Relaxed structures: amorphous Zr44La22Al20Hf14 oxide

A learned potential made each cell by melting and quenching, and DFT then relaxed it at 0 K.

A cell of the glass, with its volume free (Al8Hf5La8O66Zr16), relaxed in r2SCAN+rVV10:
103
Lattice="11.0056 0 0 0 11.0056 0 0 0 11.0056" pbc="T T T"
O 6.764 1.88 0.083
O 1.229 6.833 0.321
Zr 6.767 8.508 0.327
O 5.291 4.371 0.407
La 2.991 8.352 0.446
Al 6.913 5.003 0.524
O 3.511 1.844 0.824
O 7.225 6.653 1.07
O 6.481 10.424 1.246
O 3.838 10.419 1.266
O 0.687 0.987 1.356
O 1.363 4.149 1.361
Al 7.263 1.025 1.511
Zr 3.523 3.723 1.54
O 8.986 0.96 1.593
La 10.248 3.03 1.812
O 5.029 8.071 1.915
O 7.705 4.434 2.017
O 10.085 5.775 2.008
La 10.285 10.059 2.033
O 3.3 5.866 2.145
O 1.595 9.497 2.158
Hf 2.423 0.534 2.278
O 8.213 8.584 2.294
Zr 8.471 6.442 2.699
Hf 5.111 9.887 2.794
O 6.614 1.718 3.004
O 2.481 2.378 3.098
La 1.095 5.986 3.222
O 4.827 3.79 3.271
Zr 4.255 6.893 3.644
Hf 6.892 3.706 3.659
O 2.515 7.875 3.91
O 10.689 8.129 3.859
Al 8.009 9.203 3.935
O 3.745 10.824 3.909
O 0.394 3.805 3.993
Al 1.31 9.138 4.006
O 0.788 10.897 4.015
O 6.66 10.28 4.1
O 8.632 2.631 4.223
O 9.12 10.515 4.315
O 8.228 5.226 4.408
Al 1.552 2.603 4.532
O 5.005 8.582 4.499
O 5.838 5.824 4.585
O 8.151 7.72 4.816
Zr 7.576 0.996 4.854
O 3.107 5.648 5.016
Zr 4.35 4.162 5.277
O 6.285 3.306 5.648
Al 7.303 6.328 5.624
O 0.514 1.804 5.743
O 2.908 2.786 5.692
O 0.314 6.111 5.664
La 9.901 3.962 5.847
Zr 10.625 10.974 5.82
Zr 10.156 7.703 5.89
O 0.846 9.143 5.857
Zr 4.667 10.102 5.869
O 5.805 0.823 5.991
O 8.763 0.883 6.495
O 8.848 6.114 6.723
O 3.043 10.998 6.712
O 9.41 9.358 6.968
O 3.731 8.521 7.117
O 6.441 6.571 7.187
O 0.859 3.816 7.35
La 2.043 5.803 7.265
O 6.133 9.512 7.34
Zr 1.997 1.858 7.422
Zr 5.557 2.321 7.424
O 4.242 4.317 7.382
O 0.679 0.117 7.689
Hf 2.008 9.489 7.708
Zr 7.978 10.383 8.093
O 9.232 3.731 8.179
O 0.789 7.792 8.153
Hf 5.316 7.863 8.34
O 3.907 1.842 8.444
O 6.653 1.075 8.554
O 6.486 3.725 8.611
Zr 7.929 5.534 8.573
O 3.738 6.613 8.912
Al 10.914 3.58 8.991
O 1.234 2.306 9.198
O 9.037 0.608 9.272
Zr 4.699 4.879 9.417
O 9 6.875 9.497
Zr 8.08 2.453 9.645
O 0.387 5.2 9.569
O 2.405 9.952 9.604
O 6.209 6.336 9.692
O 7.634 9.209 9.713
Zr 10.812 7.422 9.902
La 0.179 0.466 10.099
O 5.08 8.854 10.17
La 4.735 0.526 10.34
O 10.064 2.737 10.439
O 8.076 4.444 10.393
O 3.014 4.483 10.44
O 10.625 9.157 10.809
Al 1.482 5.134 10.934

A cell of the glass, with its volume free (Al6Hf5La8O63Zr16), relaxed in r2SCAN+rVV10:
98
Lattice="10.8593 0 0 0 10.8593 0 0 0 10.8593" pbc="T T T"
O 6.722 9.696 0.043
Zr 1.018 5.572 0.076
O 8.567 0.724 0.207
O 6.462 2.525 0.218
Al 4.415 5.915 0.219
O 8.521 7.636 0.179
O 1.573 1.218 0.275
Al 1.428 10.315 0.304
O 2.771 9.2 0.427
O 5.627 7.154 0.569
O 5.018 0.605 0.781
Zr 8.801 9.616 0.779
Zr 8.441 2.865 0.904
O 2.056 4.054 0.988
Al 9.077 6.195 1.145
O 10.801 9.763 1.162
O 8.074 4.759 1.483
O 4.656 4.865 1.605
La 4.811 9.21 1.717
O 10.776 5.993 1.766
Hf 1.255 2.333 1.935
O 3.486 2.26 2.216
O 10.156 2.725 2.152
Hf 5.628 1.863 2.286
O 7.599 1.958 2.613
O 8.301 9.561 2.696
O 8.543 6.92 2.797
La 0.931 8.036 2.906
O 1.025 0.681 3.026
Hf 3.318 4.391 3.043
O 2.506 6.298 3.146
La 6.555 5.656 3.21
O 5.319 7.604 3.395
O 3.077 9.081 3.391
O 5.408 0.349 3.61
La 9.503 0.69 3.559
O 1.613 3.462 3.618
O 5.253 3.352 3.718
La 10.285 4.424 4.02
La 2.949 0.463 4.179
Zr 8.661 8.181 4.42
Zr 3.727 7.359 4.547
O 10.434 9.457 4.463
O 4.18 5.256 4.763
O 10.341 6.754 4.762
O 9.735 2.274 5.103
O 7.34 6.926 5.235
Al 6.111 0.298 5.264
O 8.232 4.323 5.401
O 1.776 8.006 5.4
O 7.615 10.221 5.398
Zr 5.042 3.469 5.778
O 3.808 1.873 5.894
O 6.572 1.948 5.873
O 1.006 4.673 5.919
O 1.854 0.078 6.224
O 4.867 10.32 6.222
Zr 0.401 9.606 6.324
Zr 0.734 6.569 6.446
O 4.61 7.465 6.409
Zr 8.508 2.568 6.652
O 9.2 8.374 6.663
Zr 7.871 5.752 6.827
O 5.957 4.958 6.903
O 9.96 0.127 7.019
O 3.549 4.021 7.226
Al 4.862 8.886 7.416
Hf 8.196 9.979 7.391
Zr 3.444 0.614 7.528
Zr 1.555 3.576 7.531
O 10.431 2.882 7.687
O 9.972 5.863 7.651
O 0.584 8.199 7.835
Zr 4.311 5.828 7.871
O 2.378 6.464 7.88
O 8.229 4.034 8.056
O 3.365 9.527 8.137
O 6.388 9.404 8.225
O 7.855 1.029 8.296
O 2.19 1.893 8.497
O 7.687 6.87 8.578
O 4.885 1.227 8.907
Al 9.831 4.277 8.928
O 4.725 7.598 8.98
Zr 9.758 7.477 9.05
La 10.469 0.993 9.24
O 0.946 4.454 9.194
O 9.005 9.415 9.267
Hf 2.277 8.232 9.367
O 1.143 10.05 9.453
O 4.558 4.853 9.68
Zr 6.597 7.955 9.833
Zr 6.552 0.739 10.007
O 9.703 3.016 10.225
O 9.738 5.615 10.24
O 0.549 7.516 10.263
La 3.718 2.66 10.46
O 2.803 6.591 10.777

A cell of the glass, with its volume free (Al8Hf5La8O66Zr16), relaxed in r2SCAN+rVV10:
103
Lattice="11.0824 0 0 0 11.0824 0 0 0 11.0824" pbc="T T T"
O 9.605 2.612 0.142
Zr 6.859 8.996 0.117
Zr 10.04 7.037 0.347
O 1.091 2.951 0.537
O 3.279 7.084 0.794
O 7.222 2.146 1.04
O 6.793 4.98 0.999
O 0.547 7.972 1.24
Zr 9.178 0.88 1.314
O 10.627 10.683 1.279
O 7.696 10.524 1.388
O 6.27 7.792 1.608
O 2.41 9.738 1.556
O 5.21 0.559 1.675
O 3.1 4.471 1.682
Zr 1.776 6.036 1.707
O 2.979 1.833 1.793
Al 7.145 6.331 2.092
O 8.876 6.936 2.149
Al 1.863 3.179 2.153
Al 0.698 9.749 2.251
La 5.323 3.187 2.422
O 0.447 4.502 2.388
Zr 3.387 0.058 2.75
La 4.322 7.731 3.014
O 8.861 1.097 3.262
O 6.005 5.804 3.319
Hf 6.93 10.83 3.337
O 2.232 6.745 3.445
O 1.215 0.031 3.464
Al 9.4 8.034 3.481
O 5.109 10.002 3.504
O 10.887 8.974 3.665
O 8.124 9.188 3.777
O 1.67 3.064 3.999
O 6.479 1.611 4.127
Al 0.323 4.217 4.113
O 3.661 1.141 4.481
O 3.067 9.172 4.516
O 4.869 3.707 4.552
O 7.643 4.193 4.835
O 10.133 3.366 4.948
O 8.991 7.103 4.889
Zr 8.375 2.269 5.045
O 0.068 5.697 4.957
O 5.681 7.775 5.027
Zr 11.077 10.749 5.086
Al 2.297 1.978 5.224
Hf 5.85 5.398 5.296
O 6.795 10.309 5.456
La 1.748 7.371 5.601
Zr 7.523 8.314 5.719
Hf 4.725 9.616 5.678
Zr 5.151 2.098 5.791
O 3.936 5.903 5.812
O 9.544 0.702 5.888
Zr 9.313 5.242 5.865
O 1.182 0.972 6.139
O 7.346 6.239 6.541
O 3.195 2.737 6.551
O 0.315 9.405 6.601
O 7.033 1.862 6.658
O 4.713 0.271 6.813
O 5.597 3.852 7.02
O 3.342 8.863 7.051
O 8.764 3.547 7.212
O 1.698 5.464 7.187
Zr 3.524 4.638 7.381
O 5.971 8.806 7.366
O 8.655 8.79 7.457
O 10.092 6.016 7.559
La 7.332 10.926 7.834
La 10.645 2.065 7.928
Al 7.105 3.297 7.927
La 2.742 11.046 8.188
O 4.693 6.006 8.399
Hf 10.467 9.343 8.387
Zr 4.475 7.985 8.496
O 9.644 0.013 8.714
La 8.002 6.678 8.746
Hf 0.657 5.834 8.829
O 1.559 1.715 9.076
O 11.05 3.98 9.214
O 7.054 4.613 9.222
O 2.318 7.157 9.292
O 7.111 2.103 9.36
O 2.985 4.228 9.401
O 10.617 7.542 9.477
O 1.069 9.792 9.451
O 3.949 0.972 9.938
O 3.798 9.335 9.877
O 6.034 7.589 9.953
O 6.414 10.528 9.968
Zr 2.751 2.536 10.478
La 4.695 5.469 10.662
O 8.586 8.271 10.675
Zr 2.166 8.616 10.7
Zr 5.735 1.166 10.854
Zr 7.801 3.644 10.866
O 9.274 5.177 10.941
O 4.893 3.107 11.05
Al 10.826 3.957 10.985
O 0.603 5.658 11.037

A cell of the glass, with its volume free (Al7Hf5La7O63Zr16), relaxed in r2SCAN+rVV10:
98
Lattice="10.9336 0 0 0 10.9336 0 0 0 10.9336" pbc="T T T"
O 6.869 4.203 0.048
O 1.765 0.333 0.061
Zr 8.733 5.088 0.077
O 1.774 8.185 0.085
Al 10.48 2.629 0.403
O 4.814 6.312 0.479
O 4.505 8.757 0.466
O 4.136 3.656 0.563
Al 2.393 3.897 0.63
O 10.09 6.735 0.65
Zr 10.833 10.503 0.687
O 7.44 6.575 0.86
O 1.967 5.595 0.951
O 6.9 9.086 0.963
Zr 3.218 7.321 1.322
O 10.32 4.194 1.496
Hf 5.721 4.839 1.589
O 5.089 0.612 1.779
O 10.553 1.668 1.903
O 9.304 9.774 1.933
Hf 8.369 8.059 2.026
O 6.268 2.915 2.223
O 1.996 3.136 2.211
Zr 5.372 9.562 2.248
Zr 0.355 6.008 2.268
O 3.219 9.446 2.416
La 2.487 0.739 2.649
O 0.707 10.314 2.647
O 1.863 7.22 2.948
Al 0.022 3.112 3.023
O 4.672 7.633 2.983
O 4.307 5.066 3.203
O 9.733 7.014 3.177
O 7.01 5.362 3.306
O 7.063 8.441 3.544
Zr 5.913 1.611 3.644
O 0.788 4.689 3.782
La 9.946 0.265 3.921
Hf 2.873 3.966 3.931
O 7.533 0.363 4.005
O 9.405 3.21 4
Zr 2.909 8.469 4.221
O 5.055 10.48 4.151
O 0.856 2.032 4.323
O 3.927 2.234 4.274
Al 7.978 4.207 4.34
Hf 5.833 6.692 4.423
O 6.79 3.048 4.96
O 2.399 10.241 5.222
O 4.068 7.314 5.415
Zr 6.631 9.917 5.373
La 10.055 7.128 5.459
O 1.434 7.742 5.542
O 8.525 5.261 5.669
O 2.851 4.647 5.83
O 6.546 7.883 5.912
O 10.338 9.719 6.079
La 0.018 3.361 6.162
O 5.822 5.462 6.159
O 6.127 0.99 6.473
La 3.66 1.114 6.639
O 0.25 5.507 6.611
Al 6.524 2.692 6.674
Hf 1.291 9.437 6.726
Al 4.361 4.675 6.793
O 5.086 9.765 6.776
O 7.911 10.23 6.976
O 4.917 3.121 7.261
Zr 1.943 6.379 7.277
O 8.693 7.462 7.306
Zr 4.938 7.656 7.34
O 1.866 2.535 7.55
Zr 7.759 5.676 7.582
O 7.785 3.437 7.707
O 2.837 8.318 7.722
O 10.168 1.947 7.94
O 3.848 5.918 7.893
O 0.24 8.071 7.979
Zr 9.221 9.158 8.136
O 1.759 10.883 8.071
Zr 6.33 10.567 8.375
O 6.337 6.625 8.657
Al 8.686 2.315 8.855
Zr 0.972 1.598 9.048
O 5.154 8.853 9.027
O 4.644 0.634 9.108
O 1.367 5.908 9.104
O 7.378 1.207 9.246
O 9.054 5.748 9.21
O 7.601 9.144 9.321
La 3.117 9.787 9.761
Zr 0.306 7.289 9.958
O 10.299 9.231 10.053
O 9.195 3.242 10.27
O 10.27 1.057 10.359
Zr 6.146 7.772 10.476
O 1.171 3.058 10.555
La 5.695 2.059 10.831

A cell of the glass, with its volume free (Al7Hf5La9O64Zr15), relaxed in r2SCAN+rVV10:
100
Lattice="10.9093 0 0 0 10.9093 0 0 0 10.9093" pbc="T T T"
O 1.579 7.993 0.136
Zr 5.866 9.763 0.429
O 2.523 0.757 0.545
Zr 10.464 7.732 0.467
O 7.442 2.914 0.568
O 5.212 7.722 0.609
O 7.589 0.074 0.709
O 0.899 3.185 0.688
O 5.344 1.297 0.777
O 2.629 5.61 1.033
O 6.574 5.661 1.255
O 10.211 9.611 1.272
O 7.274 8.685 1.674
Al 3.799 0.947 1.803
O 3.32 2.813 1.863
Zr 0.867 4.905 1.949
La 0.433 1.246 2.003
O 9.844 4.15 1.958
O 4.564 10.131 2.048
Hf 6.969 1.737 2.085
La 3.027 8.114 2.072
La 4.691 4.674 2.205
Al 6.472 7.195 2.152
O 10.591 6.701 2.328
Zr 8.649 9.978 2.396
O 8.98 1.183 2.575
O 2.563 0.794 3.216
O 4.951 7.009 3.218
O 1.297 9.101 3.208
O 4.943 1.634 3.323
O 7.023 0.021 3.363
O 6.739 3.306 3.436
O 7.604 6.895 3.528
O 1.352 3.341 3.554
Al 2.985 2.513 3.671
La 8.576 4.821 3.655
O 1.828 6.209 3.776
Zr 0.27 7.683 4.066
O 9.357 9.022 4.125
Zr 5.246 10.664 4.178
O 3.84 4.194 4.337
O 0.066 1.201 4.447
O 3.838 9.267 4.585
Al 0.602 2.852 5.145
Al 2.582 5.277 5.114
La 8.643 1.423 5.199
Zr 5.421 2.889 5.247
O 6.461 9.112 5.202
O 9.761 6.39 5.263
Zr 4.948 7.656 5.257
Zr 8.158 7.807 5.295
O 3.366 2.022 5.403
O 9.887 3.549 5.356
La 1.8 10.688 5.378
O 5.986 0.985 5.732
O 0.951 8.435 5.813
O 6.546 6.481 5.943
O 7.257 3.62 5.987
O 1.369 4.403 6.022
O 3.465 6.422 6.171
O 1.082 1.942 6.649
O 4.84 3.704 7.029
Zr 10.359 4.907 6.996
O 9.143 0.724 7.144
O 9.003 8.318 7.119
O 4.697 8.464 7.156
O 3.419 0.338 7.384
Zr 6.708 4.977 7.351
Zr 2.991 2.347 7.511
Al 3.567 7.32 7.747
Zr 0.202 8.418 7.665
O 8.61 5.669 7.821
O 0.65 10.365 7.83
La 5.729 10.49 7.753
O 0.427 6.261 8.146
Hf 10.664 1.403 8.25
O 10.152 3.423 8.348
O 2.135 8.04 8.441
O 6.444 6.839 8.722
Hf 8.29 7.655 8.948
O 6.975 1.175 9.123
O 1.655 1.715 9.13
O 4.161 2.06 9.245
O 2.247 4.267 9.211
O 3.877 6.371 9.199
O 6.731 4.327 9.312
O 10.15 8.487 9.493
O 7.484 9.481 9.503
La 2.426 10.36 9.509
Hf 1.846 6.161 9.763
O 4.692 9.935 9.785
Al 8.221 0.198 9.946
O 9.795 0.926 10.003
Hf 5.919 2.59 10.077
Zr 5.565 5.988 10.297
La 9.208 4.265 10.519
Zr 2.674 2.913 10.646
O 8.708 6.696 10.654
O 4.638 4.129 10.818
O 0.222 5.695 10.908

A cell of the glass, with its volume free (Al7Hf5La7O63Zr16), relaxed in r2SCAN+rVV10:
98
Lattice="10.93 0 0 0 10.93 0 0 0 10.93" pbc="T T T"
O 9.582 8.397 0.015
O 2.608 9.577 0.211
O 7.837 10.65 0.212
O 5.034 0.249 0.331
Al 0.735 1.288 0.321
O 2.533 1.417 0.493
Zr 5.159 5.339 0.504
Zr 0.456 9.097 0.534
O 3.815 3.928 1.24
O 7.096 4.505 1.152
Hf 0.017 4.824 1.222
O 0.948 3.028 1.316
O 10.883 0.229 1.485
O 7.107 1.8 1.486
La 7.933 7.299 1.481
La 4.191 8.58 1.778
O 5.624 6.513 2.061
Zr 7.504 10.788 2.204
O 6.418 9.159 2.322
O 9.465 4.075 2.457
O 0.776 8.711 2.499
Hf 7.573 3.311 2.728
O 0.3 6.066 2.718
La 2.934 2.363 2.89
O 3.054 6.978 2.906
O 9.017 9.826 2.979
O 1.937 0.175 3.303
Hf 10.906 10.413 3.365
O 5.633 3.267 3.556
O 8.576 6.914 3.607
O 4.42 0.717 4.014
O 7.684 1.393 3.96
La 4.629 5.476 3.967
Zr 1.592 7.52 4.107
O 2.721 4.209 4.213
Zr 9.817 5.41 4.201
O 7.993 4.228 4.546
O 10.382 0.881 4.879
O 3.37 8.834 4.884
Zr 5.742 1.837 5.021
O 0.082 3.851 4.987
O 0.702 9.363 5.021
Zr 2.797 10.751 5.044
O 2.074 1.81 5.337
O 0.452 6.359 5.305
Al 8.589 0.809 5.538
O 5.785 6.803 5.51
Al 0.333 2.239 5.551
O 2.978 6.403 5.583
La 7.767 8.025 5.562
O 9.006 9.99 5.91
Zr 1.788 4.756 5.973
O 6.895 0.574 6.12
O 8.977 5.96 6.217
O 8.992 2.355 6.499
O 6.069 3.312 6.506
Zr 4.271 7.749 6.482
Al 10.726 10.114 6.482
O 4.339 0.843 6.62
Zr 8.037 4.169 6.569
O 3.386 3.709 6.92
O 5.63 9.174 6.859
O 1.567 10.762 6.933
O 0.786 2.73 7.222
Al 5.758 10.839 7.278
Zr 2.645 1.728 7.558
O 10.826 8.826 7.744
O 10.046 0.411 7.799
O 1.531 5.68 7.922
O 4.847 6.37 8.085
O 7.838 7.77 8.149
O 3.004 8.234 8.096
Zr 4.937 4.049 8.177
O 6.983 4.998 8.202
O 9.374 4.258 8.347
La 10.36 6.517 8.386
Zr 10.079 2.28 8.481
Al 6.546 6.69 8.615
Hf 1.633 9.578 8.69
O 6.584 0.217 8.77
O 3.04 0.116 8.937
O 3.667 2.539 9.121
La 8.739 9.814 9.134
Zr 2.754 6.601 9.413
O 0.73 2.378 9.799
O 3.824 4.853 9.767
O 8.55 2.328 9.933
O 6.045 3.324 9.924
O 1.12 7.837 9.89
Zr 7.954 4.322 10.049
O 0.407 10.623 10.066
O 6.73 6.302 10.323
Zr 6.555 1.303 10.477
Hf 2.524 3.458 10.635
Al 3.427 0.134 10.651
O 1.463 5.218 10.713
O 9.483 5.428 10.867
O 4.054 7.07 10.926
